Relaxed structures from a DFT study of Hf on Si's site in Si3N4 (P63/m)

They can include metastable forms and reference structures, such as a clean host or a free molecule. Learned potentials proposed many of the starting structures, and made any amorphous part.

A periodic cell (HfN96Si71, charge -2), relaxed in HSE06:
168
Lattice="0 -13.173 0 11.4082 -6.5865 0 -3.8027 6.5865 11.6245" pbc="T T T"
N 8.61 -15.337 0.731
Si 5.402 -14.692 0.731
Si 10.019 -14.331 0.725
N 5.191 -12.976 0.737
N 8.986 -11.186 0.723
Si 7.391 -10.511 0.694
N 4.823 -8.774 0.729
N 7.589 -8.804 0.704
Si 1.592 -8.102 0.725
Si 9.171 -8.081 0.712
Si 6.227 -7.746 0.719
N 1.419 -6.372 0.719
N 8.93 -6.401 0.703
N 5.156 -4.631 0.734
Si 3.594 -3.901 0.742
N 1.017 -2.165 0.726
N 3.81 -2.192 0.744
Si 2.427 -1.152 0.738
N 1.419 -11.182 0.776
N 0.004 -8.774 0.769
Si -0.18 -10.507 0.883
N 6.595 -11.022 2.133
Si 8.994 -5.45 2.13
Si 7.816 -15.855 2.181
N 6.229 -15.146 2.186
N 2.398 -13.38 2.196
N 10.003 -13.378 2.178
Si 5.188 -12.03 2.195
Si 2.235 -11.652 2.212
Si 9.826 -11.652 2.162
N 3.821 -10.978 2.209
Si 4.021 -9.264 2.182
N 2.436 -8.552 2.18
N 10.029 -8.553 2.17
N 6.179 -6.797 2.175
Si 1.383 -5.43 2.174
Si 6.023 -5.07 2.17
N 0.007 -4.388 2.162
N 2.779 -4.405 2.187
N 7.609 -4.392 2.183
Si 0.201 -2.666 2.173
N 10.401 -17.601 2.304
N 8.619 -15.34 3.635
Si 5.392 -14.69 3.643
Si 10.031 -14.334 3.628
N 5.204 -12.974 3.644
N 9.001 -11.196 3.606
Si 7.407 -10.505 3.559
N 4.824 -8.76 3.634
N 7.609 -8.785 3.597
Si 1.597 -8.113 3.634
Si 9.197 -8.096 3.62
Si 6.228 -7.743 3.623
N 1.412 -6.387 3.622
N 9.002 -6.379 3.631
N 5.18 -4.617 3.622
Si 3.596 -3.914 3.634
N 1.017 -2.175 3.627
N 3.8 -2.201 3.642
Si 2.422 -1.157 3.644
N 1.397 -11.196 3.669
Si -0.198 -10.508 3.704
N 0.007 -8.787 3.656
N 6.601 -11.014 4.961
Si 5.198 -12.041 5.142
Si 2.23 -11.657 5.115
N 3.816 -10.982 5.101
Si 4.023 -9.273 5.089
N 2.437 -8.558 5.086
N -1.4 -6.794 5.075
N 6.193 -6.789 5.073
Si 1.383 -5.438 5.073
Si 8.983 -5.431 5.079
Si -1.571 -5.067 5.06
Si 6.016 -5.063 5.073
N 0.016 -4.391 5.053
N 2.79 -4.43 5.078
N 7.605 -4.385 5.085
Si 0.21 -2.673 5.08
Si 7.805 -2.666 5.087
N -1.371 -1.96 5.078
N 6.22 -1.974 5.093
N 2.378 -0.213 5.095
N -1.026 2.179 5.131
Si 7.425 -10.503 6.383
N 8.62 -15.336 6.536
N 1.359 -11.216 6.549
N 9.023 -11.181 6.495
N 0.011 -8.778 6.54
N 4.811 -8.75 6.538
N 7.608 -8.771 6.487
Si 1.603 -8.107 6.539
Si 9.196 -8.097 6.534
Si -1.375 -7.741 6.532
Si 6.217 -7.74 6.529
N 1.392 -6.388 6.522
N 9.016 -6.369 6.544
N 5.178 -4.601 6.516
Si 3.585 -3.924 6.532
N 1.018 -2.189 6.533
N 3.784 -2.219 6.546
Si 2.422 -1.161 6.548
N 5.133 -12.99 6.569
Si -0.206 -10.489 6.56
Si 5.368 -1.497 6.551
N 6.522 -11.076 7.614
N 3.735 -10.975 7.985
Si 4.014 -9.293 7.992
N 2.444 -8.528 8
N -1.4 -6.797 7.976
N 6.134 -6.752 7.957
Si 1.353 -5.445 7.979
Si -1.606 -5.067 7.992
Si 6.013 -5.035 7.968
N 2.784 -4.476 7.969
N -0.005 -4.391 7.967
N 7.612 -4.384 7.987
Si 0.202 -2.678 7.987
Si 7.808 -2.665 7.989
N 6.204 -2.035 7.985
N -1.369 -1.946 7.986
N 2.346 -0.227 8
Si -2.404 1.183 7.988
Si 2.188 1.502 8.006
N -1.027 2.224 7.999
Si 5.193 -11.945 8.193
Hf 7.071 -10.476 9.446
N 4.894 -8.815 9.446
N 7.623 -8.511 9.439
Si 1.59 -8.1 9.446
Si -1.385 -7.724 9.447
Si 6.207 -7.64 9.439
N 1.375 -6.382 9.441
N -2.392 -4.684 9.447
N 5.18 -4.614 9.434
Si 3.562 -3.985 9.43
N 3.742 -2.295 9.439
N 1.006 -2.197 9.443
Si 5.337 -1.645 9.444
Si -2.184 -1.446 9.442
Si 2.421 -1.18 9.446
N 5.045 0.004 9.447
N -2.286 0.282 9.445
N -2.793 4.43 9.444
N -0.001 -8.77 9.452
N 1.333 1.949 9.453
Si -0.22 2.691 9.458
Si 5.191 -11.946 10.702
N 3.734 -10.975 10.915
Si 4.011 -9.292 10.9
N 2.441 -8.529 10.893
N -1.4 -6.797 10.917
N 6.136 -6.754 10.922
Si 1.353 -5.446 10.905
Si -1.605 -5.067 10.902
Si 6.015 -5.036 10.898
N 2.785 -4.478 10.888
N -0.004 -4.391 10.921
N 7.614 -4.385 10.891
Si 0.204 -2.679 10.9
Si 7.808 -2.666 10.898
N 6.206 -2.032 10.903
N -1.368 -1.948 10.898
N 2.345 -0.226 10.892
Si -2.402 1.183 10.901
Si 2.186 1.502 10.9
N -1.027 2.224 10.92
N 6.524 -11.081 11.277

A periodic cell (HfN96Si71), relaxed in HSE06:
168
Lattice="0 -13.173 0 11.4082 -6.5865 0 -3.8027 6.5865 11.6245" pbc="T T T"
N 8.65 -15.379 0.719
Si 5.483 -14.731 0.722
Si 10.037 -14.342 0.714
Hf 2.521 -14.218 0.726
N 5.095 -13.005 0.724
N 1.398 -11.226 0.727
N 8.985 -11.207 0.717
Si -0.197 -10.514 0.726
Si 7.398 -10.512 0.722
N 0.011 -8.795 0.723
N 7.613 -8.8 0.73
N 4.828 -8.721 0.733
Si 1.593 -8.104 0.729
Si 9.205 -8.126 0.727
Si 6.252 -7.741 0.738
N 1.404 -6.383 0.727
N 9.041 -6.396 0.727
N 5.211 -4.742 0.734
Si 3.653 -4.015 0.73
N 4.001 -2.364 0.724
N 0.916 -2.236 0.727
N 10.409 -17.595 2.186
Si 7.85 -15.867 2.18
N 6.294 -15.113 2.194
N 9.988 -13.387 2.157
Si 5.159 -12.017 2.184
Si 9.814 -11.664 2.169
N 6.585 -11.025 2.165
N 3.821 -10.928 2.182
Si 4.028 -9.222 2.183
N 2.429 -8.551 2.182
N 10.017 -8.573 2.196
N 6.244 -6.813 2.203
Si 1.383 -5.439 2.184
Si 9.007 -5.448 2.183
Si 6.045 -5.098 2.194
N -0.003 -4.413 2.203
N 2.799 -4.437 2.18
N 7.627 -4.406 2.181
Si 0.185 -2.697 2.201
Si 2.218 -11.551 2.254
N 2.417 -13.224 2.441
N 8.646 -15.37 3.633
Si 5.403 -14.687 3.628
Si 10.022 -14.32 3.611
N 5.214 -12.963 3.634
N 8.975 -11.209 3.615
Si 7.39 -10.514 3.623
N -0.008 -8.761 3.625
N 7.606 -8.801 3.646
N 4.824 -8.745 3.642
Si 1.59 -8.106 3.638
Si 9.193 -8.117 3.645
N 1.412 -6.384 3.637
N 9.024 -6.39 3.641
N 5.186 -4.614 3.626
Si 3.597 -3.908 3.628
N 1.02 -2.176 3.65
N 3.799 -2.182 3.634
N 1.375 -11.1 3.691
Si -0.227 -10.469 3.651
Si 6.24 -7.75 3.651
Si 2.415 -1.129 3.738
N -1.421 -6.782 5.049
Si 5.179 -12.018 5.087
Si 2.203 -11.633 5.121
N 3.801 -10.974 5.091
N 6.58 -10.998 5.078
Si 4.013 -9.257 5.086
N 2.431 -8.549 5.088
N 6.203 -6.789 5.092
Si 1.383 -5.43 5.084
Si 8.986 -5.435 5.09
Si -1.594 -5.059 5.067
Si 6.012 -5.066 5.085
N 0 -4.391 5.09
N 2.787 -4.407 5.081
N 7.603 -4.397 5.08
Si 0.212 -2.676 5.102
Si 7.816 -2.684 5.076
N -1.374 -1.974 5.097
N 6.232 -1.972 5.079
N -1.026 2.181 5.098
N 2.371 -0.188 5.175
N 8.623 -15.357 6.521
N 5.213 -12.97 6.536
N 8.976 -11.183 6.509
Si 7.388 -10.49 6.526
N -0.005 -8.774 6.526
N 4.823 -8.761 6.536
N 7.603 -8.776 6.543
Si 1.59 -8.103 6.537
Si 9.198 -8.106 6.546
Si -1.391 -7.739 6.483
Si 6.223 -7.738 6.541
N 1.409 -6.379 6.535
N 9.018 -6.38 6.544
N 5.175 -4.612 6.534
Si 3.589 -3.909 6.538
N 3.799 -2.193 6.545
Si 5.393 -1.522 6.532
N 1.37 -11.185 6.572
Si -0.217 -10.49 6.551
N 1.02 -2.183 6.559
Si 2.416 -1.155 6.59
N -1.434 -6.775 7.9
Si 5.183 -12.022 7.988
N 3.803 -10.98 7.993
N 6.579 -10.992 7.979
Si 4.016 -9.265 7.985
N 2.431 -8.554 7.988
N 6.189 -6.785 7.987
Si 1.377 -5.431 7.986
Si 6.013 -5.062 7.985
Si -1.601 -5.048 7.959
N -0.003 -4.391 7.995
N 2.781 -4.414 7.988
N 7.605 -4.392 7.981
Si 0.208 -2.676 8.005
Si 7.817 -2.677 7.977
N -1.372 -1.963 7.996
N 6.229 -1.978 7.981
N 2.399 -0.2 8.027
Si -2.42 1.157 7.995
Si 2.21 1.525 8.013
N -1.019 2.182 8.005
Si -1.388 -7.716 9.338
Si 7.378 -10.469 9.425
N -0.003 -8.767 9.44
N 4.844 -8.78 9.428
N 7.598 -8.76 9.444
Si 1.601 -8.1 9.441
Si 6.221 -7.731 9.436
N 1.412 -6.376 9.438
N 5.174 -4.627 9.44
N -2.429 -4.513 9.388
Si 3.588 -3.93 9.444
N 3.802 -2.216 9.44
Si -2.213 -1.52 9.444
Si 5.389 -1.531 9.433
N -2.391 0.203 9.443
N 5.221 0.196 9.437
N -2.783 4.411 9.429
N 1.021 -2.162 9.45
Si 2.436 -1.166 9.457
N 1.384 1.977 9.469
Si -0.207 2.681 9.458
N -1.386 -6.638 10.635
Si -1.585 -4.965 10.826
Si 5.205 -12.034 10.895
N 3.825 -10.991 10.894
N 6.605 -11.007 10.89
Si 4.049 -9.279 10.883
N 2.492 -8.526 10.875
N 6.186 -6.8 10.894
Si 1.356 -5.431 10.889
Si 6.012 -5.078 10.889
N 2.783 -4.44 10.903
N 7.602 -4.413 10.87
N 0.017 -4.343 10.902
Si 7.79 -2.697 10.877
Si 0.225 -2.636 10.907
N -1.374 -1.964 10.901
N 6.213 -1.987 10.882
N 2.442 -0.226 10.9
Si -2.42 1.148 10.895
Si 2.242 1.489 10.899
N -1.005 2.15 10.904

A periodic cell (HfN96Si71), relaxed in HSE06:
168
Lattice="0 -13.173 0 11.4082 -6.5865 0 -3.8027 6.5865 11.6245" pbc="T T T"
N 8.618 -15.349 0.728
Si 5.409 -14.69 0.717
Si 10.016 -14.324 0.722
N 5.218 -12.969 0.708
N 1.373 -11.202 0.743
N 8.987 -11.173 0.726
Si 7.389 -10.507 0.704
N -0.012 -8.793 0.727
N 4.821 -8.759 0.73
N 7.59 -8.8 0.718
Si 1.584 -8.105 0.722
Si 9.179 -8.136 0.745
Si 6.224 -7.743 0.731
N 1.401 -6.375 0.72
N 5.16 -4.623 0.735
Si 3.59 -3.894 0.744
N 1.02 -2.164 0.734
N 3.817 -2.186 0.74
Si 2.431 -1.154 0.739
Si -0.231 -10.517 0.831
N 8.924 -6.433 0.785
N 6.583 -11.013 2.142
Si 7.816 -15.852 2.18
N 6.232 -15.149 2.171
N 2.395 -13.376 2.19
N 9.998 -13.377 2.173
Si 5.176 -12.025 2.16
Si 2.21 -11.652 2.195
Si 9.823 -11.649 2.169
N 3.802 -10.977 2.184
Si 4.009 -9.261 2.177
N 2.422 -8.557 2.175
N 10.031 -8.566 2.192
N 6.186 -6.794 2.182
Si 1.379 -5.434 2.179
Si 8.972 -5.449 2.214
Si 6.009 -5.069 2.18
N 0.004 -4.39 2.174
N 2.777 -4.407 2.185
N 7.602 -4.394 2.184
Si 0.212 -2.674 2.184
N 10.384 -17.612 2.269
N 8.624 -15.346 3.63
Si 5.389 -14.703 3.62
Si 10.028 -14.328 3.626
N 5.195 -12.982 3.602
N 8.986 -11.2 3.614
Si 7.396 -10.508 3.577
N -0.002 -8.787 3.638
N 4.818 -8.764 3.629
N 7.6 -8.791 3.62
Si 1.589 -8.111 3.631
Si 9.191 -8.116 3.644
Si 6.221 -7.744 3.631
N 1.405 -6.386 3.628
N 5.174 -4.616 3.629
Si 3.588 -3.915 3.635
N 1.014 -2.173 3.637
N 3.797 -2.201 3.637
Si 2.419 -1.155 3.639
N 1.379 -11.198 3.652
Si -0.21 -10.504 3.684
N 9 -6.394 3.665
N 6.583 -11.028 4.994
Si 5.171 -12.036 5.052
Si 2.212 -11.656 5.098
N 3.803 -10.98 5.089
Si 4.013 -9.266 5.079
N 2.431 -8.558 5.082
N -1.403 -6.79 5.074
N 6.19 -6.791 5.082
Si 1.375 -5.435 5.079
Si 8.981 -5.435 5.106
Si -1.592 -5.065 5.07
Si 6.014 -5.063 5.078
N -0.001 -4.391 5.075
N 2.78 -4.421 5.08
N 7.606 -4.39 5.086
Si 0.207 -2.674 5.089
Si 7.818 -2.674 5.082
N -1.382 -1.974 5.099
N 6.228 -1.98 5.072
N 2.384 -0.206 5.089
N -1.027 2.177 5.12
Si 7.374 -10.518 6.431
N 8.626 -15.336 6.531
N 5.122 -13.02 6.482
N 1.36 -11.207 6.543
N 8.978 -11.203 6.522
N 0.016 -8.772 6.533
N 4.814 -8.762 6.532
N 7.593 -8.793 6.533
Si 1.608 -8.101 6.538
Si -1.37 -7.741 6.526
Si 6.212 -7.737 6.535
N 1.418 -6.38 6.533
N 5.18 -4.588 6.522
Si 3.583 -3.92 6.529
N 1.018 -2.173 6.536
N 3.786 -2.213 6.538
Si 5.375 -1.55 6.518
Si 2.421 -1.157 6.538
Si -0.21 -10.48 6.551
Si 9.188 -8.106 6.551
N 9.002 -6.377 6.563
N 6.44 -11.054 7.728
Si 5.091 -12.064 7.919
N 3.75 -10.987 7.996
Si 4.023 -9.284 7.983
N 2.452 -8.543 7.997
N -1.387 -6.799 7.975
N 6.136 -6.752 7.968
Si 1.39 -5.428 7.983
Si -1.561 -5.078 7.97
Si 6.01 -5.027 7.976
N 0.019 -4.383 7.963
N 2.795 -4.416 7.988
N 7.605 -4.365 7.987
Si 0.214 -2.67 7.988
Si 7.818 -2.649 7.988
N -1.361 -1.945 7.998
N 6.228 -1.949 7.983
N 2.386 -0.208 7.995
Si -2.413 1.197 7.993
Si 2.169 1.513 8.001
N -1.027 2.227 7.994
Hf 7.249 -10.468 9.444
N 0.01 -8.767 9.448
N 4.91 -8.844 9.442
N 7.65 -8.526 9.442
Si 1.6 -8.097 9.44
Si -1.37 -7.725 9.445
Si 6.211 -7.646 9.44
N 1.408 -6.375 9.435
N -2.326 -4.676 9.445
N 5.189 -4.58 9.437
Si 3.598 -3.897 9.432
N 1.021 -2.18 9.445
N 3.807 -2.18 9.441
Si 5.4 -1.5 9.444
Si -2.154 -1.416 9.448
Si 2.417 -1.155 9.447
N 5.219 0.237 9.445
N -2.786 4.441 9.445
N -2.303 0.297 9.452
N 1.334 1.955 9.451
Si -0.227 2.698 9.456
N 3.749 -10.987 10.9
Si 4.023 -9.284 10.902
N 2.451 -8.545 10.883
N -1.388 -6.798 10.914
N 6.137 -6.752 10.912
Si 1.39 -5.429 10.887
Si -1.561 -5.078 10.919
Si 6.012 -5.027 10.898
N 0.019 -4.383 10.921
N 2.795 -4.417 10.875
N 7.606 -4.365 10.899
Si 0.214 -2.669 10.902
Si 7.818 -2.649 10.901
N -1.361 -1.945 10.898
N 6.229 -1.949 10.904
N 2.386 -0.208 10.9
Si -2.412 1.197 10.912
Si 2.168 1.513 10.901
N -1.026 2.227 10.92
Si 5.091 1.109 10.971
N 6.44 -11.055 11.159

A periodic cell (HfN96Si71, charge -1, net moment 1 μB), relaxed in HSE06:
168
Lattice="0 -13.173 0 11.4082 -6.5865 0 -3.8027 6.5865 11.6245" pbc="T T T"
N 8.613 -15.346 0.729
Si 5.408 -14.693 0.719
Si 10.017 -14.33 0.722
N 5.207 -12.974 0.717
N 8.986 -11.178 0.724
Si 7.387 -10.514 0.695
N 4.82 -8.77 0.728
N 7.586 -8.807 0.711
Si 1.586 -8.107 0.722
Si 9.173 -8.122 0.734
Si 6.223 -7.749 0.725
N 1.409 -6.376 0.719
N 5.159 -4.628 0.734
Si 3.592 -3.898 0.743
N 1.02 -2.167 0.731
N 3.815 -2.19 0.741
Si 2.43 -1.153 0.737
N 1.395 -11.194 0.762
N -0.006 -8.786 0.751
N 8.915 -6.429 0.756
Si -0.204 -10.517 0.865
N 6.589 -11.022 2.133
Si 7.817 -15.856 2.179
N 6.231 -15.151 2.176
N 2.398 -13.381 2.194
N 10 -13.38 2.175
Si 5.181 -12.031 2.172
Si 2.223 -11.654 2.202
Si 9.825 -11.653 2.164
N 3.812 -10.981 2.196
Si 4.014 -9.265 2.179
N 2.428 -8.557 2.177
N 10.031 -8.563 2.184
N 6.181 -6.798 2.177
Si 8.983 -5.451 2.184
Si 1.381 -5.435 2.176
Si 6.015 -5.073 2.175
N 0.006 -4.392 2.167
N 2.778 -4.409 2.186
N 7.606 -4.396 2.183
Si 0.209 -2.673 2.179
N 10.394 -17.613 2.296
N 8.622 -15.346 3.631
Si 5.39 -14.701 3.627
Si 10.03 -14.333 3.626
N 5.198 -12.983 3.617
N 8.996 -11.2 3.608
Si 7.403 -10.511 3.562
N 0.002 -8.79 3.649
N 4.82 -8.765 3.63
N 7.604 -8.791 3.605
Si 1.593 -8.115 3.632
Si 9.193 -8.111 3.635
Si 6.224 -7.747 3.627
N 1.408 -6.39 3.624
N 5.177 -4.618 3.625
Si 3.592 -3.918 3.634
N 1.015 -2.176 3.633
N 3.798 -2.204 3.639
Si 2.42 -1.159 3.641
N 1.39 -11.199 3.662
Si -0.202 -10.509 3.699
N 8.999 -6.391 3.654
N 6.593 -11.028 4.967
Si 5.184 -12.04 5.084
Si 2.221 -11.659 5.107
N 3.81 -10.984 5.095
Si 4.018 -9.271 5.083
N 2.434 -8.561 5.083
N -1.4 -6.794 5.074
N 6.19 -6.792 5.077
Si 1.379 -5.44 5.076
Si 8.982 -5.436 5.098
Si -1.581 -5.068 5.066
Si 6.015 -5.065 5.075
N 0.009 -4.394 5.064
N 2.784 -4.43 5.078
N 7.606 -4.39 5.085
Si 0.208 -2.677 5.085
Si 7.813 -2.673 5.083
N -1.377 -1.97 5.09
N 6.225 -1.981 5.079
N 2.38 -0.213 5.093
N -1.026 2.174 5.13
Si 7.401 -10.515 6.398
N 8.625 -15.338 6.532
N 5.116 -13.017 6.513
N 1.361 -11.213 6.548
N 9 -11.194 6.505
N 0.016 -8.776 6.538
N 4.811 -8.759 6.533
N 7.599 -8.785 6.506
Si 1.608 -8.106 6.54
Si 9.19 -8.105 6.545
Si -1.371 -7.74 6.53
Si 6.213 -7.741 6.532
N 1.409 -6.385 6.529
N 5.178 -4.593 6.517
Si 3.581 -3.926 6.53
N 1.017 -2.184 6.536
N 3.782 -2.221 6.54
Si 5.369 -1.538 6.529
Si 2.419 -1.163 6.543
Si -0.207 -10.485 6.558
N 9.007 -6.376 6.557
N 6.47 -11.072 7.643
Si 5.139 -12.028 7.992
N 3.748 -10.991 7.995
Si 4.025 -9.296 7.987
N 2.452 -8.543 7.999
N -1.395 -6.798 7.976
N 6.127 -6.751 7.96
Si 1.367 -5.436 7.982
Si -1.6 -5.07 7.992
Si 6.009 -5.03 7.971
N -0.001 -4.391 7.969
N 2.785 -4.439 7.98
N 7.608 -4.376 7.986
Si 0.204 -2.68 7.988
Si 7.815 -2.658 7.987
N 6.218 -1.989 7.981
N -1.366 -1.947 7.993
N 2.368 -0.219 7.998
Si -2.409 1.188 7.993
Si 2.178 1.505 8.004
N -1.027 2.224 7.998
Hf 7.095 -10.457 9.445
N 0.005 -8.769 9.45
N 4.913 -8.841 9.443
N 7.634 -8.509 9.439
Si 1.597 -8.102 9.442
Si -1.378 -7.723 9.446
Si 6.212 -7.639 9.439
N 1.394 -6.381 9.436
N -2.391 -4.684 9.445
N 5.184 -4.591 9.434
Si 3.581 -3.928 9.429
N 1.012 -2.193 9.444
N 3.783 -2.219 9.439
Si 5.38 -1.554 9.443
Si -2.173 -1.436 9.445
Si 2.411 -1.17 9.446
N 5.196 0.155 9.446
N -2.291 0.288 9.45
N -2.79 4.434 9.444
N 1.334 1.952 9.452
Si -0.225 2.695 9.458
N 3.746 -10.991 10.903
Si 4.023 -9.296 10.899
N 2.45 -8.544 10.885
N -1.396 -6.798 10.915
N 6.129 -6.752 10.918
Si 1.367 -5.437 10.891
Si -1.6 -5.07 10.899
Si 6.012 -5.031 10.897
N -0.001 -4.391 10.916
N 2.785 -4.441 10.876
N 7.609 -4.376 10.895
Si 0.204 -2.68 10.901
Si 7.815 -2.658 10.9
N 6.219 -1.987 10.906
N -1.366 -1.948 10.898
N 2.368 -0.219 10.895
Si 5.138 1.145 10.9
Si -2.407 1.188 10.906
Si 2.176 1.505 10.899
N -1.027 2.225 10.921
N 6.47 -11.074 11.245
